Relaxed surfaces of NiMoO4 (P2/c)

Miller indices refer to the conventional cell with roughly a = 4.6 Å, b = 5.7 Å, c = 4.9 Å, beta = 90.9°. A slab's termination, or an adsorbate's site, needn't be the most stable one. Unless it was free, the lattice is the bulk crystal's, which may come from another functional.

A (010) slab (8 Mo, 8 Ni and 32 O atoms), relaxed in r2SCAN+rVV10+U:
48
Lattice="4.8584 0 0 0.1358 9.1676 0 0 0 24.5421" pbc="T T F"
O 2.787 1.172 7.283
O 4.568 3.412 7.283
O 2.855 5.755 7.283
O 4.636 7.996 7.283
Ni 1.215 0 7.697
Ni 1.283 4.584 7.697
Mo 3.678 2.292 8.322
Mo 3.745 6.876 8.322
O 0.313 1.253 8.841
O 2.184 3.331 8.841
O 0.381 5.836 8.841
O 2.252 7.915 8.841
O 2.757 1.283 10.035
O 4.598 3.301 10.035
O 2.825 5.866 10.035
O 4.666 7.885 10.035
Mo 1.248 2.292 10.507
Mo 1.317 6.876 10.507
Ni 3.644 0 11.346
Ni 3.712 4.584 11.346
O 0.471 1.111 11.596
O 2.026 3.473 11.596
O 0.539 5.694 11.596
O 2.094 8.057 11.596
O 2.9 1.111 12.946
O 4.455 3.473 12.946
O 2.968 5.694 12.946
O 4.523 8.057 12.946
Ni 1.215 0 13.196
Ni 1.283 4.584 13.196
Mo 3.678 2.292 14.035
Mo 3.746 6.876 14.035
O 0.328 1.283 14.507
O 2.169 3.301 14.507
O 0.396 5.866 14.507
O 2.237 7.885 14.507
O 2.743 1.253 15.701
O 4.613 3.331 15.701
O 2.81 5.836 15.701
O 4.681 7.915 15.701
Mo 1.249 2.292 16.22
Mo 1.316 6.876 16.22
Ni 3.644 0 16.845
Ni 3.712 4.584 16.845
O 0.358 1.172 17.259
O 2.139 3.412 17.259
O 0.426 5.755 17.259
O 2.207 7.996 17.259

A (111) slab (16 Mo, 16 Ni and 64 O atoms), relaxed in r2SCAN+rVV10+U:
96
Lattice="7.4641 0 0 -1.051 11.8318 0 0 0 27.0438" pbc="T T F"
O 5.183 3.029 7.795
O 0.925 8.945 7.795
O 3.431 1.245 8.183
O 6.637 7.161 8.183
O 0.819 0.642 8.527
O 4.025 6.558 8.527
O 5.638 0.142 8.989
O 1.831 3.371 8.984
O 1.381 6.058 8.989
O 5.038 9.287 8.984
Mo 5.296 1.975 9.126
Ni 3.012 4.984 9.063
Mo 1.038 7.891 9.126
Ni 6.219 10.9 9.063
Mo 2.103 1.562 9.28
Mo 5.31 7.478 9.28
Ni 0.194 4.514 9.558
Ni 3.401 10.43 9.558
O 6.752 2.743 9.901
O 2.494 8.659 9.901
O 6.052 5.596 10.132
O 1.794 11.512 10.132
O 4.021 2.283 10.389
O -0.237 8.199 10.389
O 3.522 4.973 10.957
O -0.735 10.889 10.957
O 1.52 1.468 11.141
O 4.726 7.384 11.141
O 0.91 4.373 11.422
O 4.117 10.289 11.422
Ni -0.023 2.602 11.819
Ni 3.184 8.517 11.819
Mo 5.399 5.565 11.9
Mo 1.142 11.481 11.9
O 6.114 1.051 11.96
O 1.857 6.967 11.959
O 5.723 3.819 12.167
O 1.465 9.735 12.167
Mo 2.215 5.247 12.289
Mo 5.421 11.163 12.289
Ni 4.456 2.239 12.361
Ni 0.199 8.155 12.361
O 3.531 0.462 12.758
O 6.737 6.377 12.758
O 2.881 3.315 13.015
O 6.088 9.231 13.015
O 4.042 5.774 13.216
O -0.215 11.689 13.215
O 0.392 2.648 13.828
O 3.599 8.563 13.828
O 1.553 5.106 14.029
O 4.76 11.022 14.029
O 5.161 2.044 14.286
O 0.904 7.959 14.286
Ni 4.236 0.266 14.683
Ni -0.022 6.182 14.683
Mo 2.22 3.174 14.755
Mo 5.426 9.09 14.754
O 6.176 4.602 14.877
O 1.918 10.518 14.877
O 2.577 1.454 15.084
Mo 6.499 2.856 15.144
O 5.784 7.37 15.084
Mo 2.241 8.772 15.143
Ni 4.457 5.819 15.225
Ni 0.2 11.735 15.225
O 3.524 4.048 15.622
O -0.733 9.964 15.621
O 7.172 1.038 15.903
O 2.915 6.953 15.903
O 0.912 3.448 16.087
O 4.119 9.364 16.087
O 4.671 0.222 16.655
O 0.414 6.138 16.655
O 5.847 2.825 16.912
O 1.589 8.741 16.912
O 5.147 5.678 17.143
O 0.889 11.594 17.143
Ni 4.24 3.907 17.486
Ni -0.018 9.823 17.486
Mo 6.589 0.944 17.764
Mo 2.331 6.859 17.764
Mo 3.396 0.53 17.918
Mo 6.602 6.446 17.918
Ni 1.422 3.437 17.981
Ni 4.629 9.353 17.981
O 3.054 2.363 18.055
O 2.603 5.05 18.06
O 6.26 8.279 18.055
O 5.81 10.966 18.059
O 0.409 1.863 18.517
O 3.616 7.779 18.517
O 5.261 1.26 18.861
O 1.004 7.176 18.86
O 6.715 5.392 19.249
O 2.458 11.308 19.249

A (120) slab (12 Mo, 12 Ni and 48 O atoms), relaxed in r2SCAN+rVV10+U:
72
Lattice="4.8584 0 0 0.1358 10.7774 0 0 0 29.1161" pbc="T T F"
O 4.421 7.207 7.11
O 4.387 1.965 7.231
O 1.795 0.246 7.341
Ni 3.618 3.55 7.991
Mo 0.885 1.359 8.215
O 1.911 2.841 8.509
O 2.953 5.278 8.455
Mo 3.734 6.991 8.623
O 2.26 7.983 8.681
Ni 1.341 4.54 9.458
O 0.313 0.552 9.739
O 0.452 6.236 9.665
O 4.618 8.529 9.673
O 4.457 3.371 9.77
Ni 3.772 10.178 10.281
Mo 1.313 7.784 10.615
O 2.843 1.271 10.854
O 2.786 6.753 10.855
O 2.054 9.439 10.907
O 2.152 3.959 11.153
Mo 3.663 2.792 11.305
Ni 1.18 0.401 11.67
O 4.495 10.184 12.144
O 0.317 2.199 12.167
O 4.613 4.622 12.15
O 0.507 7.467 12.199
Ni 3.711 6.402 12.59
Mo 1.258 4.024 13.034
O 2.802 2.867 13.183
O 2.033 5.577 13.397
O 2.944 8.167 13.368
O 2.069 0.067 13.501
Mo 3.731 9.723 13.702
Ni 1.258 7.359 14.129
O 4.527 0.729 14.531
O 4.437 6.312 14.538
O 0.493 3.542 14.579
O 0.403 9.125 14.585
Ni 3.672 2.495 14.988
Mo 1.199 0.131 15.414
O 2.861 9.787 15.616
O 1.986 1.687 15.749
O 2.897 4.277 15.72
O 2.128 6.987 15.934
Mo 3.672 5.829 16.083
Ni 1.218 3.452 16.527
O 4.423 2.387 16.918
O 4.613 7.655 16.949
O 0.317 5.231 16.966
O 0.57 10.447 16.972
Ni 3.75 9.453 17.446
Mo 1.267 7.062 17.811
O 2.778 5.895 17.963
O 2.876 0.415 18.21
O 2.145 3.1 18.262
O 2.087 8.583 18.263
Mo 3.618 2.069 18.502
Ni 1.293 10.453 18.835
O 0.473 6.483 19.346
O 0.313 1.324 19.443
O 4.617 9.301 19.377
O 4.478 3.618 19.452
Ni 3.59 5.313 19.658
O 2.671 1.871 20.436
Mo 1.197 2.862 20.494
O 3.019 7.012 20.607
O 1.977 4.575 20.662
Mo 4.046 8.494 20.901
Ni 1.313 6.304 21.125
O 3.135 9.607 21.775
O 0.543 7.889 21.885
O 0.509 2.647 22.007

A (11-1) slab (16 Mo, 16 Ni and 64 O atoms), relaxed in r2SCAN+rVV10+U:
96
Lattice="7.4641 0 0 1.2278 11.7025 0 0 0 26.3862" pbc="T T F"
O 1.641 5.529 7.188
O 5.987 11.38 7.188
O 2.17 0.566 8.097
O 6.038 3.679 8.087
O 6.515 6.417 8.097
O 2.92 9.53 8.087
O 7.055 0.676 8.583
O 3.937 6.527 8.583
Ni 3.113 2.221 8.745
O 3.534 4.142 8.734
Mo 5.395 5.2 8.73
Ni 7.459 8.072 8.745
O 7.88 9.993 8.734
Mo 2.277 11.051 8.73
Mo 2.122 5.51 8.793
Mo 6.468 11.361 8.793
Ni 7.426 2.596 9.123
Ni 4.308 8.447 9.123
O 4.649 1.315 9.469
O 1.531 7.166 9.469
O 0.864 4.421 9.574
O 5.21 10.273 9.574
O 1.74 2.082 10.16
O 6.086 7.933 10.16
O 5.708 5.109 10.47
O 2.59 10.96 10.47
O 6.617 2.628 10.918
O 3.499 8.479 10.918
O 2.874 5.78 11.079
O 7.219 11.632 11.079
Ni 7.428 4.486 11.438
Ni 4.31 10.337 11.438
Mo 5.331 1.544 11.584
O 3.972 2.949 11.585
Mo 2.213 7.395 11.584
O 8.318 8.8 11.585
O 3.491 0.586 11.831
O 7.837 6.437 11.832
Mo 2.159 1.963 11.904
Mo 6.505 7.814 11.904
Ni 4.429 4.878 12.027
Ni 1.311 10.73 12.027
O 1.507 3.629 12.433
O 5.853 9.48 12.433
O 0.851 0.936 12.574
O 5.197 6.788 12.574
O 6.156 4.328 13.054
O 3.038 10.179 13.054
O 5.654 1.523 13.332
O 2.536 7.374 13.332
O 3.495 4.915 13.812
O 7.841 10.766 13.812
O 2.839 2.223 13.953
O 7.184 8.074 13.954
Ni 7.381 0.973 14.359
Ni 4.263 6.824 14.36
Mo 2.187 3.889 14.482
Mo 6.533 9.74 14.482
O 0.855 5.265 14.555
O 5.201 11.116 14.555
O 0.374 2.902 14.801
Mo 6.479 4.307 14.803
O 4.72 8.754 14.801
Mo 3.361 10.158 14.803
Ni 4.382 1.365 14.948
Ni 1.263 7.216 14.948
O 1.472 0.071 15.307
O 5.818 5.922 15.307
O 5.193 3.223 15.469
O 2.075 9.075 15.469
O 6.102 0.742 15.916
O 2.984 6.593 15.916
O 2.605 3.769 16.226
O 6.952 9.621 16.226
O 3.482 1.43 16.812
O 7.828 7.281 16.812
O 7.161 4.536 16.917
O 4.043 10.388 16.917
Ni 4.383 3.255 17.264
Ni 1.265 9.106 17.264
Mo 2.224 0.341 17.593
Ni 1.232 3.63 17.641
Mo 6.57 6.193 17.593
Ni 5.578 9.482 17.641
Mo 6.415 0.652 17.657
O 0.812 1.709 17.653
Mo 3.297 6.503 17.657
O 5.158 7.561 17.653
O 4.755 5.175 17.803
O 1.637 11.027 17.803
O 5.772 2.173 18.299
O 2.176 5.285 18.289
O 2.654 8.024 18.299
O 6.522 11.137 18.289
O 2.705 0.322 19.198
O 7.051 6.173 19.198

A (120) slab (12 Mo, 12 Ni and 48 O atoms), relaxed in r2SCAN+rVV10+U:
72
Lattice="4.8584 0 0 0.1358 10.7774 0 0 0 31.5261" pbc="T T F"
O 4.304 7.236 7.147
O 2.797 5.39 8.531
Mo 3.606 6.989 8.651
O 2.16 8.094 8.754
Ni 1.278 4.653 9.416
O 4.595 3.358 9.68
O 0.345 6.316 9.702
O 4.529 8.643 9.698
Ni 3.65 10.156 10.397
Mo 1.239 7.87 10.582
O 2.957 1.286 10.758
O 2.727 6.874 10.893
O 2.191 3.964 11.022
O 1.889 9.599 10.951
Mo 3.721 2.906 11.116
Ni 1.233 0.49 11.865
O 0.363 2.233 12.109
O 4.593 4.59 12.096
O 0.463 7.507 12.192
O 4.475 10.263 12.192
Ni 3.694 6.378 12.554
Mo 1.253 3.935 13.027
O 2.765 2.851 13.144
O 2.006 5.532 13.314
O 2.936 8.185 13.373
O 2.083 0.087 13.587
Mo 3.746 9.711 13.751
Ni 1.246 7.324 14.073
O 4.428 6.279 14.498
O 4.543 0.737 14.582
O 0.475 3.54 14.585
O 0.411 9.116 14.613
Ni 3.644 2.499 14.966
Mo 1.199 0.136 15.48
O 2.872 9.788 15.649
O 2.88 4.257 15.714
O 1.978 1.701 15.812
O 2.122 6.948 15.877
Mo 3.659 5.823 16.046
Ni 1.214 3.459 16.56
O 4.383 2.418 16.942
O 0.315 5.222 16.944
O 4.584 7.62 16.913
O 0.566 10.457 17.028
Ni 3.748 9.412 17.453
Mo 1.248 7.025 17.775
O 2.775 5.871 17.939
O 2.853 0.427 18.213
O 2.059 8.551 18.153
O 2.093 3.108 18.382
Mo 3.606 2.024 18.499
Ni 1.3 10.358 18.972
O 0.52 6.472 19.334
O 4.531 9.229 19.334
O 0.266 1.369 19.431
O 4.496 3.725 19.417
Ni 3.625 5.469 19.661
Mo 1.137 3.053 20.41
O 2.667 1.995 20.504
O 3.105 7.136 20.575
O 2.268 9.861 20.633
O 1.901 4.672 20.768
Mo 3.755 8.866 20.945
Ni 1.344 6.58 21.129
O 0.264 2.6 21.846
O 0.466 8.093 21.828
O 4.649 10.42 21.824
Ni 3.58 1.305 22.11
O 2.834 8.642 22.772
Mo 1.388 9.747 22.875
O 2.061 0.568 22.995
O 0.691 9.499 24.379

A (100) slab (8 Mo, 8 Ni and 32 O atoms), relaxed in r2SCAN+rVV10+U:
48
Lattice="4.8584 0 0 0 5.6664 0 0 0 32.9152" pbc="T T F"
Ni 3.407 4.472 7.753
O 4.187 0.434 8.245
O 1.69 4.743 8.363
O 2.114 2.161 8.527
O 4.468 3.192 8.519
Mo 3.541 1.586 9.404
Mo 1.117 3.727 9.734
O 0.259 2.095 10.514
O 2.643 3.406 10.647
O 2.769 0.624 10.729
O 0.287 4.912 10.772
Ni 1.094 0.865 11.85
Ni 3.499 4.748 11.907
O 4.262 0.667 12.98
O 1.811 4.957 12.994
O 1.957 2.202 13.141
O 4.376 3.421 13.157
Mo 3.475 1.764 14.145
Mo 1.039 3.871 14.191
O 0.144 2.217 15.178
O 2.563 3.429 15.187
O 2.702 0.681 15.343
O 0.264 4.978 15.353
Ni 1.016 0.912 16.453
Ni 3.435 4.754 16.462
O 4.187 0.688 17.562
O 1.749 4.986 17.572
O 1.888 2.237 17.728
O 4.307 3.449 17.737
Mo 3.412 1.796 18.724
Mo 0.976 3.903 18.77
O 0.074 2.246 19.759
O 2.494 3.464 19.774
O 2.64 0.71 19.921
O 0.189 4.999 19.935
Ni 0.952 0.918 21.008
Ni 3.357 4.802 21.065
O 4.164 0.755 22.144
O 1.682 5.042 22.186
O 1.808 2.26 22.269
O 4.192 3.572 22.401
Mo 3.334 1.939 23.181
Mo 0.91 4.081 23.512
O 4.841 2.474 24.396
O 2.336 3.506 24.388
O 2.761 0.923 24.552
O 0.263 5.233 24.67
Ni 1.044 1.194 25.163

A (010) slab (12 Mo, 12 Ni and 48 O atoms), relaxed in r2SCAN+rVV10+U with the first 36 atoms held:
72
Lattice="4.8584 0 0 0.1358 9.1676 0 0 0 30.2085" pbc="T T F"
Ni 3.644 0 11.359
Ni 3.712 4.584 11.359
O 0.472 1.111 11.586
O 2.025 3.473 11.586
O 0.54 5.695 11.586
O 2.093 8.057 11.586
O 2.901 1.111 12.956
O 4.455 3.473 12.956
O 2.969 5.695 12.956
O 4.523 8.057 12.956
Ni 1.215 0 13.183
Ni 1.283 4.584 13.183
Mo 3.678 2.292 14.049
Mo 3.746 6.876 14.049
O 0.342 1.277 14.497
O 2.155 3.307 14.497
O 0.41 5.861 14.497
O 2.223 7.891 14.497
O 2.771 1.277 15.712
O 4.584 3.307 15.712
O 2.839 5.861 15.712
O 4.652 7.891 15.712
Mo 1.249 2.292 16.16
Mo 1.316 6.876 16.16
Ni 3.644 0 17.026
Ni 3.712 4.584 17.026
O 0.472 1.111 17.252
O 2.025 3.473 17.252
O 0.54 5.695 17.252
O 2.093 8.057 17.252
O 2.901 1.111 18.623
O 4.455 3.473 18.623
O 2.969 5.695 18.623
O 4.523 8.057 18.623
Ni 1.215 0 18.849
Ni 1.283 4.584 18.849
O 2.788 1.172 7.279
O 4.568 3.413 7.279
O 2.856 5.754 7.279
O 4.636 7.996 7.279
Ni 1.215 0 7.691
Ni 1.283 4.584 7.692
Mo 3.678 2.292 8.319
Mo 3.745 6.875 8.319
O 0.315 1.254 8.834
O 2.182 3.331 8.834
O 0.383 5.837 8.834
O 2.25 7.913 8.834
O 2.76 1.282 10.033
O 4.596 3.303 10.033
O 2.828 5.865 10.033
O 4.663 7.886 10.033
Mo 1.249 2.292 10.497
Mo 1.316 6.876 10.497
Mo 3.678 2.292 19.711
Mo 3.746 6.876 19.711
O 0.331 1.282 20.175
O 2.167 3.303 20.176
O 0.398 5.865 20.176
O 2.234 7.886 20.175
O 2.745 1.254 21.374
O 4.611 3.331 21.374
O 2.812 5.837 21.374
O 4.679 7.913 21.374
Mo 1.249 2.292 21.889
Mo 1.316 6.875 21.889
Ni 3.644 0 22.517
Ni 3.712 4.584 22.517
O 0.359 1.172 22.929
O 2.138 3.413 22.929
O 0.427 5.754 22.929
O 2.207 7.996 22.929
